Relaxed structures from a DFT study of gaseous CoCl3; name: cobalt trichloride

They can include metastable forms and fragments. An ion may have rearranged or come apart. Learned potentials proposed many of the starting structures.

The neutral form of CoCl3 (3 Cl and 1 Co atoms, quintet), relaxed in ωB97X-D3(BJ):
4
pbc="F F F"
Co 0 -0.001 -0.001
Cl 0.429 1.234 -1.623
Cl 1.46 -0.377 1.437
Cl -1.89 -0.857 0.187

The cation of CoCl3 (3 Cl and 1 Co atoms, charge +1, quartet), relaxed in ωB97X-D3(BJ):
4
pbc="F F F"
Co -0.501 -0.42 0.231
Cl 1.151 1.26 -0.846
Cl 1.813 0.12 0.665
Cl -2.463 -0.96 -0.05

The anion of CoCl3 (3 Cl and 1 Co atoms, charge -1, quartet), relaxed in ωB97X-D3(BJ):
4
pbc="F F F"
Co -0.017 0.046 0.031
Cl 0.463 1.318 -1.724
Cl 1.559 -0.429 1.52
Cl -2.005 -0.934 0.173
